Relaxed structures from a DFT study of N,N-dimethylaniline adsorbed on amorphous SiO2 with 4.1 OH per nm²

They can include metastable forms and reference structures, such as a clean host or a free molecule. Learned potentials proposed many of the starting structures, and made any amorphous part.

A slab (C8H23NO60Si29), relaxed in r2SCAN+rVV10 with the first 34 atoms held:
121
Lattice="12.0481 0 0 -0.1842 12.0409 0 0 0 32.5" pbc="T T F"
H 6.495 8.504 6
H 1.397 2.37 6.221
H 5.891 4.253 6.189
H 11.44 11.547 6.236
O 0.269 11.59 6.618
O 0.771 2.226 6.933
O 8.161 3.645 7.092
H 10.634 4.226 7.212
Si 6.606 3.958 7.436
Si 6.571 8.685 7.449
Si 0.771 0.764 7.654
O 7.192 10.182 7.744
H 2.94 4.14 7.884
Si 9.444 3.98 8.027
O 5.941 2.668 8.148
O 7.549 7.546 8.092
O 5.076 8.57 8.086
O 2.237 0.405 8.21
O 6.488 5.182 8.481
O 9.145 0.083 8.704
O 11.695 0.874 8.784
O 9.067 5.368 8.81
O 3.884 10.753 8.875
O 9.703 2.679 8.951
Si 7.654 6.183 8.968
Si 7.948 10.878 9
Si 3.326 0.06 9.346
Si 10.2 1.178 9.301
Si 4.285 9.267 9.312
O 8.806 9.659 9.647
O 2.968 8.441 9.835
O 6.863 11.426 10.101
O 5.329 9.28 10.562
O 2.308 11.819 10.685
Si 3.017 4.292 9.329
O 3.015 5.888 9.459
O 4.472 1.164 9.662
Si 5.367 2.515 9.67
O 4.388 3.748 9.99
O 1.811 3.576 10.145
O 7.317 6.415 10.536
Si 2.847 7.018 10.569
O 6.532 2.621 10.81
O 10.354 1.096 10.902
Si 9.193 9.467 11.214
O 1.4 6.789 11.265
O 11.733 3.277 11.544
O 10.682 9.983 11.496
O 4.13 7.03 11.577
Si 1.301 3.312 11.664
O 8.993 7.955 11.712
Si 7.109 11.494 11.703
O 9.048 3.181 11.78
Si 10.459 2.365 11.914
Si 4.957 8.4 11.909
O 7.976 0.861 12.03
Si 7.616 2.433 12.006
Si 7.649 7.078 11.966
Si 2.006 0.281 12.14
O 8.175 10.358 12.104
O 1.945 1.913 12.22
O 0.332 11.777 12.37
O 6.402 7.995 12.492
O 1.698 4.58 12.619
Si 1.182 6.124 12.737
O 5.866 11.343 12.729
Si 11.427 10.563 12.805
O 3.974 9.266 12.85
O 7.928 6.048 13.174
O 11.725 6.151 13.346
O 2.762 11.629 13.273
O 10.737 1.826 13.405
O 0.232 9.317 13.372
O 7.131 2.755 13.517
O 1.977 7.192 13.684
O 10.356 11.207 13.867
Si 3.373 10.281 13.957
H 5.42 4.646 14.203
H 3.981 2.627 14.289
Si 1.183 8.448 14.363
H 8.006 10.405 14.44
Si 5.956 11.293 14.38
Si 10.307 0.686 14.454
Si 8.273 6.479 14.721
O 9.728 7.214 14.703
O 8.755 0.936 14.802
C 4.543 4.628 14.839
Si 11.209 6.592 14.847
O 7.142 10.276 14.849
Si 7.399 1.861 14.877
C 3.737 3.498 14.888
O 2.29 9.499 14.886
O 4.576 10.69 14.939
O 6.236 0.74 14.966
H 7.078 8.369 15.117
O 7.154 7.434 15.364
O 0.177 7.749 15.432
O 8.398 5.138 15.633
C 4.211 5.725 15.619
H 4.837 6.609 15.603
O 11.268 0.887 15.749
H 1.998 2.568 15.699
C 2.61 3.461 15.696
O 11.112 5.33 15.841
H 9.322 4.971 15.908
H 7.591 3.719 16.055
O 7.357 2.777 16.178
H 11.261 0.198 16.416
H 11.932 4.993 16.366
C 3.091 5.697 16.44
C 2.271 4.565 16.487
H 0.435 2.568 16.975
H 2.865 6.567 17.039
N 1.086 4.551 17.291
C 0.695 3.229 17.796
H 1.021 6.565 17.901
C 1.033 5.57 18.342
H 1.494 2.776 18.392
H 11.855 3.35 18.415
H 0.105 5.439 18.895
H 1.88 5.492 19.034

A slab (C8H23NO60Si29), relaxed in r2SCAN+rVV10 with the first 34 atoms held:
121
Lattice="12.0481 0 0 -0.1842 12.0409 0 0 0 32.5" pbc="T T F"
H 6.495 8.504 6
H 1.397 2.37 6.221
H 5.891 4.253 6.189
H 11.44 11.547 6.236
O 0.269 11.59 6.618
O 0.771 2.226 6.933
O 8.161 3.645 7.092
H 10.634 4.226 7.212
Si 6.606 3.958 7.436
Si 6.571 8.685 7.449
Si 0.771 0.764 7.654
O 7.192 10.182 7.744
H 2.94 4.14 7.884
Si 9.444 3.98 8.027
O 5.941 2.668 8.148
O 7.549 7.546 8.092
O 5.076 8.57 8.086
O 2.237 0.405 8.21
O 6.488 5.182 8.481
O 9.145 0.083 8.704
O 11.695 0.874 8.784
O 9.067 5.368 8.81
O 3.884 10.753 8.875
O 9.703 2.679 8.951
Si 7.654 6.183 8.968
Si 7.948 10.878 9
Si 3.326 0.06 9.346
Si 10.2 1.178 9.301
Si 4.285 9.267 9.312
O 8.806 9.659 9.647
O 2.968 8.441 9.835
O 6.863 11.426 10.101
O 5.329 9.28 10.562
O 2.308 11.819 10.685
Si 3.019 4.295 9.329
O 3.027 5.892 9.452
O 4.471 1.164 9.661
Si 5.368 2.513 9.67
O 4.386 3.745 9.993
O 1.809 3.596 10.153
O 7.323 6.417 10.538
Si 2.85 7.017 10.566
O 6.532 2.62 10.807
O 10.361 1.103 10.903
Si 9.2 9.472 11.213
O 1.405 6.767 11.263
O 10.687 9.998 11.486
O 11.737 3.289 11.557
O 4.13 7.029 11.578
Si 1.305 3.317 11.67
O 9.003 7.959 11.714
Si 7.111 11.49 11.705
O 9.046 3.184 11.769
Si 10.459 2.372 11.916
Si 4.961 8.401 11.908
O 7.973 0.861 12.034
Si 7.617 2.433 12.004
Si 7.661 7.08 11.967
Si 2.012 0.285 12.142
O 8.175 10.354 12.098
O 1.954 1.918 12.214
O 0.341 11.779 12.39
O 6.402 7.982 12.494
O 1.723 4.576 12.64
Si 1.2 6.123 12.745
O 5.87 11.327 12.73
O 3.976 9.261 12.85
Si 11.41 10.58 12.81
O 7.952 6.049 13.173
O 2.786 11.643 13.265
O 10.726 1.84 13.409
O 11.751 6.121 13.376
O 0.193 9.318 13.384
O 7.131 2.763 13.512
H 4.183 4.3 13.642
O 1.977 7.222 13.67
O 10.318 11.225 13.84
Si 3.381 10.29 13.95
H 5.096 5.755 14.027
Si 1.174 8.472 14.358
Si 5.965 11.285 14.382
Si 10.309 0.692 14.469
C 4.628 4.873 14.458
H 8.043 10.459 14.553
Si 8.285 6.458 14.725
O 9.75 7.172 14.744
O 8.759 0.972 14.821
H 3.493 2.686 14.807
O 6.232 0.739 14.947
Si 7.389 1.865 14.873
H 5.402 4.259 14.932
Si 11.242 6.587 14.868
O 2.28 9.526 14.869
O 7.148 10.274 14.865
O 4.585 10.675 14.938
H 7.102 8.352 15.144
N 3.614 5.301 15.403
H 4.418 7.214 15.398
O 7.159 7.408 15.363
O 0.202 7.744 15.44
C 2.849 3.006 15.614
O 8.395 5.106 15.626
O 11.264 0.721 15.762
H 2.137 1.025 15.942
O 11.154 5.321 15.882
C 2.836 4.358 16.023
H 9.296 4.947 15.959
H 11.66 1.542 16.076
H 7.572 3.713 16.063
C 3.851 6.57 16.066
O 7.277 2.787 16.17
C 2.078 2.059 16.265
H 11.964 4.941 16.264
H 2.912 7.072 16.3
H 4.423 6.451 16.995
C 1.99 4.7 17.106
C 1.255 2.403 17.339
H 1.973 5.712 17.486
C 1.223 3.733 17.745
H 0.707 1.645 17.886
H 0.615 4.026 18.594

A slab (C8H23NO60Si29), relaxed in r2SCAN+rVV10 with the first 34 atoms held:
121
Lattice="12.0481 0 0 -0.1842 12.0409 0 0 0 32.5" pbc="T T F"
H 6.495 8.504 6
H 1.397 2.37 6.221
H 5.891 4.253 6.189
H 11.44 11.547 6.236
O 0.269 11.59 6.618
O 0.771 2.226 6.933
O 8.161 3.645 7.092
H 10.634 4.226 7.212
Si 6.606 3.958 7.436
Si 6.571 8.685 7.449
Si 0.771 0.764 7.654
O 7.192 10.182 7.744
H 2.94 4.14 7.884
Si 9.444 3.98 8.027
O 5.941 2.668 8.148
O 7.549 7.546 8.092
O 5.076 8.57 8.086
O 2.237 0.405 8.21
O 6.488 5.182 8.481
O 9.145 0.083 8.704
O 11.695 0.874 8.784
O 9.067 5.368 8.81
O 3.884 10.753 8.875
O 9.703 2.679 8.951
Si 7.654 6.183 8.968
Si 7.948 10.878 9
Si 3.326 0.06 9.346
Si 10.2 1.178 9.301
Si 4.285 9.267 9.312
O 8.806 9.659 9.647
O 2.968 8.441 9.835
O 6.863 11.426 10.101
O 5.329 9.28 10.562
O 2.308 11.819 10.685
Si 3.01 4.288 9.329
O 2.998 5.883 9.464
O 4.472 1.164 9.662
Si 5.364 2.517 9.668
O 4.382 3.747 9.99
O 1.804 3.558 10.134
O 7.318 6.413 10.537
Si 2.844 7.019 10.57
O 6.53 2.63 10.804
O 10.344 1.088 10.902
Si 9.194 9.471 11.217
O 1.398 6.8 11.268
O 11.728 3.26 11.546
O 10.682 9.983 11.512
O 4.131 7.026 11.572
Si 1.296 3.301 11.654
O 8.991 7.959 11.713
Si 7.105 11.494 11.705
O 9.046 3.178 11.783
Si 10.452 2.352 11.918
Si 4.955 8.398 11.909
O 7.958 0.867 12.037
Si 7.608 2.44 12.003
Si 7.648 7.08 11.966
Si 2.009 0.275 12.142
O 8.178 10.366 12.104
O 1.948 1.91 12.225
O 0.336 11.77 12.371
O 6.4 7.994 12.492
O 1.695 4.576 12.598
Si 1.181 6.12 12.733
O 5.862 11.335 12.729
O 3.969 9.26 12.848
Si 11.432 10.56 12.82
O 7.927 6.053 13.178
O 11.723 6.141 13.337
O 2.763 11.621 13.274
O 10.725 1.809 13.408
O 0.233 9.307 13.382
O 7.111 2.776 13.509
O 1.978 7.172 13.695
O 10.38 11.218 13.889
Si 3.37 10.272 13.96
H 3.929 3.003 14.112
H 5.493 4.913 14.336
Si 1.185 8.434 14.372
Si 5.946 11.301 14.38
Si 10.284 0.682 14.476
H 8.02 10.463 14.523
Si 8.272 6.491 14.722
O 9.735 7.208 14.703
O 8.727 0.949 14.795
C 3.731 3.788 14.832
Si 11.211 6.576 14.841
O 6.208 0.758 14.95
Si 7.372 1.875 14.863
O 2.294 9.484 14.891
O 7.135 10.299 14.87
O 4.573 10.684 14.94
C 4.606 4.861 14.957
H 7.088 8.392 15.111
O 7.163 7.458 15.364
O 0.181 7.723 15.436
H 1.902 2.887 15.464
C 2.585 3.716 15.61
O 8.383 5.156 15.649
O 11.171 0.808 15.829
O 11.109 5.3 15.822
H 9.308 4.982 15.914
C 4.325 5.859 15.877
H 7.568 3.735 16.044
H 5.002 6.696 15.987
O 7.354 2.787 16.17
H 11.93 4.986 16.357
H 10.793 1.343 16.53
C 2.305 4.713 16.551
C 3.189 5.786 16.676
H 0.865 2.542 17.158
N 1.095 4.638 17.322
H 3.008 6.575 17.392
H 0.933 6.668 17.84
C 0.833 3.32 17.915
C 0.923 5.692 18.323
H 11.884 3.335 18.36
H 1.566 3.083 18.695
H -0.05 5.556 18.794
H 1.701 5.659 19.094

A slab (C8H23NO60Si29), relaxed in r2SCAN+rVV10 with the first 34 atoms held:
121
Lattice="12.0481 0 0 -0.1842 12.0409 0 0 0 32.5" pbc="T T F"
H 6.495 8.504 6
H 1.397 2.37 6.221
H 5.891 4.253 6.189
H 11.44 11.547 6.236
O 0.269 11.59 6.618
O 0.771 2.226 6.933
O 8.161 3.645 7.092
H 10.634 4.226 7.212
Si 6.606 3.958 7.436
Si 6.571 8.685 7.449
Si 0.771 0.764 7.654
O 7.192 10.182 7.744
H 2.94 4.14 7.884
Si 9.444 3.98 8.027
O 5.941 2.668 8.148
O 7.549 7.546 8.092
O 5.076 8.57 8.086
O 2.237 0.405 8.21
O 6.488 5.182 8.481
O 9.145 0.083 8.704
O 11.695 0.874 8.784
O 9.067 5.368 8.81
O 3.884 10.753 8.875
O 9.703 2.679 8.951
Si 7.654 6.183 8.968
Si 7.948 10.878 9
Si 3.326 0.06 9.346
Si 10.2 1.178 9.301
Si 4.285 9.267 9.312
O 8.806 9.659 9.647
O 2.968 8.441 9.835
O 6.863 11.426 10.101
O 5.329 9.28 10.562
O 2.308 11.819 10.685
Si 3.016 4.299 9.329
O 3.006 5.894 9.47
O 4.469 1.166 9.66
Si 5.364 2.516 9.669
O 4.386 3.751 9.989
O 1.809 3.589 10.144
O 7.312 6.417 10.534
Si 2.844 7.024 10.583
O 6.522 2.618 10.816
O 10.352 1.098 10.901
Si 9.194 9.469 11.217
O 1.407 6.791 11.3
O 11.723 3.295 11.521
O 10.678 9.988 11.515
O 4.129 7.034 11.587
Si 1.289 3.318 11.656
O 8.994 7.954 11.708
Si 7.111 11.492 11.704
O 9.04 3.189 11.752
Si 10.452 2.378 11.897
Si 4.958 8.408 11.913
O 7.972 0.862 12.041
Si 7.617 2.435 12.004
Si 7.647 7.081 11.962
Si 2.002 0.282 12.137
O 8.177 10.359 12.102
O 1.93 1.916 12.204
O 0.328 11.782 12.365
O 6.403 8 12.491
O 1.692 4.569 12.637
O 5.867 11.331 12.726
Si 1.182 6.117 12.77
Si 11.426 10.575 12.821
O 3.97 9.27 12.852
O 7.919 6.045 13.167
O 2.759 11.637 13.272
O 10.73 1.853 13.387
O 11.723 6.138 13.379
O 0.243 9.325 13.369
O 7.154 2.769 13.518
O 1.969 7.179 13.733
H 4.565 3.207 13.828
O 10.374 11.237 13.889
Si 3.374 10.291 13.96
H 5.26 5.156 14.258
H 3.007 2.581 14.351
Si 1.177 8.463 14.381
Si 5.97 11.284 14.377
Si 10.349 0.718 14.473
H 8.041 10.437 14.552
C 3.913 3.081 14.69
Si 8.249 6.481 14.715
O 9.708 7.212 14.698
O 8.804 0.997 14.849
O 6.28 0.731 14.948
Si 7.421 1.873 14.879
H 4.177 6.389 14.89
Si 11.197 6.623 14.862
O 2.297 9.503 14.892
O 7.143 10.26 14.856
O 4.581 10.701 14.935
C 4.619 5.413 15.099
H 7.059 8.37 15.13
N 3.599 4.387 15.231
H 4.419 2.437 15.419
O 7.122 7.427 15.352
O 0.146 7.785 15.438
O 8.372 5.138 15.627
O 11.347 0.831 15.74
O 11.086 5.356 15.87
H 9.281 4.999 15.952
H 5.239 5.5 15.999
H 11.52 1.708 16.093
H 7.557 3.733 16.056
H 2.08 2.389 16.19
O 7.288 2.798 16.171
C 2.682 4.474 16.245
C 1.918 3.354 16.649
H 11.745 5.196 16.57
H 3.048 6.564 16.678
C 2.468 5.689 16.932
C 0.99 3.461 17.673
C 1.527 5.778 17.945
H 0.451 2.574 17.992
C 0.767 4.673 18.327
H 1.385 6.729 18.445
H 0.053 4.745 19.138

A slab (C8H23NO60Si29), relaxed in r2SCAN+rVV10 with the first 34 atoms held:
121
Lattice="12.0481 0 0 -0.1842 12.0409 0 0 0 32.5" pbc="T T F"
H 6.495 8.504 6
H 1.397 2.37 6.221
H 5.891 4.253 6.189
H 11.44 11.547 6.236
O 0.269 11.59 6.618
O 0.771 2.226 6.933
O 8.161 3.645 7.092
H 10.634 4.226 7.212
Si 6.606 3.958 7.436
Si 6.571 8.685 7.449
Si 0.771 0.764 7.654
O 7.192 10.182 7.744
H 2.94 4.14 7.884
Si 9.444 3.98 8.027
O 5.941 2.668 8.148
O 7.549 7.546 8.092
O 5.076 8.57 8.086
O 2.237 0.405 8.21
O 6.488 5.182 8.481
O 9.145 0.083 8.704
O 11.695 0.874 8.784
O 9.067 5.368 8.81
O 3.884 10.753 8.875
O 9.703 2.679 8.951
Si 7.654 6.183 8.968
Si 7.948 10.878 9
Si 3.326 0.06 9.346
Si 10.2 1.178 9.301
Si 4.285 9.267 9.312
O 8.806 9.659 9.647
O 2.968 8.441 9.835
O 6.863 11.426 10.101
O 5.329 9.28 10.562
O 2.308 11.819 10.685
Si 3.016 4.299 9.329
O 3.005 5.893 9.471
O 4.469 1.166 9.66
Si 5.364 2.516 9.669
O 4.386 3.751 9.989
O 1.808 3.588 10.144
O 7.312 6.417 10.534
Si 2.844 7.024 10.583
O 6.521 2.619 10.816
O 10.35 1.096 10.901
Si 9.194 9.469 11.217
O 1.407 6.793 11.301
O 11.722 3.293 11.521
O 10.678 9.987 11.515
O 4.129 7.035 11.588
Si 1.288 3.317 11.655
O 8.993 7.954 11.708
Si 7.11 11.492 11.705
O 9.039 3.188 11.752
Si 10.451 2.376 11.897
Si 4.958 8.408 11.913
O 7.969 0.862 12.043
Si 7.616 2.436 12.004
Si 7.647 7.081 11.963
Si 2 0.281 12.136
O 8.177 10.36 12.102
O 1.928 1.915 12.204
O 0.326 11.783 12.363
O 6.402 8 12.492
O 1.688 4.568 12.636
O 5.866 11.328 12.726
Si 1.18 6.117 12.769
Si 11.425 10.575 12.821
O 3.969 9.27 12.853
O 7.918 6.045 13.168
O 2.756 11.635 13.273
O 10.729 1.852 13.387
O 11.721 6.14 13.376
O 0.244 9.326 13.369
O 7.155 2.771 13.519
O 1.967 7.177 13.734
H 4.602 3.211 13.873
O 10.374 11.236 13.89
Si 3.372 10.291 13.96
H 3.033 2.568 14.341
H 5.227 5.186 14.287
Si 1.176 8.463 14.381
Si 5.968 11.284 14.377
Si 10.348 0.718 14.474
H 8.041 10.447 14.571
C 3.923 3.074 14.713
Si 8.248 6.48 14.715
O 9.706 7.21 14.7
O 8.802 0.995 14.849
O 6.278 0.733 14.946
Si 7.421 1.873 14.879
H 4.115 6.388 14.926
Si 11.196 6.623 14.86
O 2.298 9.501 14.893
O 7.14 10.262 14.86
O 4.579 10.703 14.935
C 4.579 5.422 15.13
H 7.055 8.366 15.128
N 3.582 4.373 15.254
O 7.12 7.424 15.354
O 0.146 7.784 15.438
H 4.41 2.428 15.453
O 8.371 5.137 15.627
O 11.345 0.831 15.741
O 11.089 5.354 15.867
H 9.279 4.997 15.955
H 5.197 5.518 16.031
H 11.521 1.708 16.094
H 7.557 3.732 16.057
H 2.102 2.34 16.194
O 7.289 2.797 16.172
C 2.658 4.438 16.263
H 11.75 5.2 16.564
C 1.917 3.298 16.659
H 2.972 6.534 16.706
C 2.412 5.644 16.955
C 0.984 3.377 17.681
H 0.466 2.476 17.993
C 1.466 5.705 17.967
C 0.733 4.579 18.342
H 1.302 6.65 18.471
H 0.014 4.63 19.15

A slab (C8H23NO60Si29), relaxed in r2SCAN+rVV10 with the first 34 atoms held:
121
Lattice="12.0481 0 0 -0.1842 12.0409 0 0 0 32.5" pbc="T T F"
H 6.495 8.504 6
H 1.397 2.37 6.221
H 5.891 4.253 6.189
H 11.44 11.547 6.236
O 0.269 11.59 6.618
O 0.771 2.226 6.933
O 8.161 3.645 7.092
H 10.634 4.226 7.212
Si 6.606 3.958 7.436
Si 6.571 8.685 7.449
Si 0.771 0.764 7.654
O 7.192 10.182 7.744
H 2.94 4.14 7.884
Si 9.444 3.98 8.027
O 5.941 2.668 8.148
O 7.549 7.546 8.092
O 5.076 8.57 8.086
O 2.237 0.405 8.21
O 6.488 5.182 8.481
O 9.145 0.083 8.704
O 11.695 0.874 8.784
O 9.067 5.368 8.81
O 3.884 10.753 8.875
O 9.703 2.679 8.951
Si 7.654 6.183 8.968
Si 7.948 10.878 9
Si 3.326 0.06 9.346
Si 10.2 1.178 9.301
Si 4.285 9.267 9.312
O 8.806 9.659 9.647
O 2.968 8.441 9.835
O 6.863 11.426 10.101
O 5.329 9.28 10.562
O 2.308 11.819 10.685
Si 3.012 4.293 9.327
O 3.024 5.889 9.452
O 4.475 1.161 9.663
Si 5.365 2.515 9.667
O 4.376 3.74 9.993
O 1.795 3.59 10.142
O 7.323 6.42 10.537
Si 2.856 7.016 10.565
O 6.54 2.637 10.793
O 10.358 1.1 10.904
Si 9.198 9.475 11.215
O 1.414 6.772 11.264
O 10.687 9.998 11.485
O 11.741 3.266 11.59
O 4.138 7.027 11.573
Si 1.31 3.311 11.664
O 8.998 7.964 11.719
Si 7.108 11.495 11.703
O 9.055 3.176 11.808
Si 10.462 2.349 11.94
Si 4.96 8.4 11.911
O 7.965 0.869 12.017
Si 7.609 2.441 11.999
Si 7.655 7.082 11.968
Si 2.017 0.282 12.142
O 8.18 10.366 12.105
O 1.967 1.917 12.215
O 0.341 11.786 12.381
O 6.405 7.995 12.495
O 1.737 4.57 12.627
Si 1.208 6.119 12.741
O 5.867 11.34 12.731
O 3.97 9.263 12.846
Si 11.435 10.565 12.8
O 7.939 6.047 13.171
O 11.754 6.112 13.348
O 0.238 9.309 13.346
O 2.779 11.634 13.268
O 10.727 1.793 13.431
O 7.086 2.762 13.498
O 1.986 7.196 13.687
O 10.359 11.202 13.859
Si 3.368 10.277 13.954
Si 1.18 8.451 14.362
Si 5.938 11.296 14.383
Si 10.238 0.654 14.465
H 7.996 10.425 14.458
H 1.786 3.1 14.604
O 8.673 0.902 14.744
Si 8.3 6.457 14.718
O 9.761 7.166 14.716
Si 7.342 1.859 14.849
Si 11.244 6.558 14.852
O 2.271 9.52 14.878
O 7.132 10.295 14.867
O 4.57 10.67 14.943
O 6.169 0.753 14.959
H 5.281 5.798 14.98
H 3.679 3.959 15.069
H 7.127 8.361 15.115
O 7.204 7.429 15.372
O 0.163 7.757 15.413
C 1.621 2.773 15.626
O 8.414 5.105 15.62
C 4.404 5.89 15.608
H 0.762 2.11 15.656
C 3.489 4.846 15.656
O 11.178 5.283 15.838
O 11.057 0.804 15.859
H 9.335 4.932 15.897
H 2.506 2.222 15.969
H 7.605 3.706 16.037
H -0.03 4.725 16.023
O 7.35 2.767 16.158
H 4.93 7.845 16.315
C 2.346 4.952 16.45
C 4.206 7.043 16.352
N 1.34 3.93 16.477
H 10.535 0.783 16.663
C 3.07 7.149 17.146
C 2.146 6.117 17.195
H 2.89 8.05 17.72
H 0.167 2.774 17.76
C 0.992 3.481 17.834
H 1.247 6.236 17.787
H 1.845 2.989 18.315
H 0.676 4.321 18.447
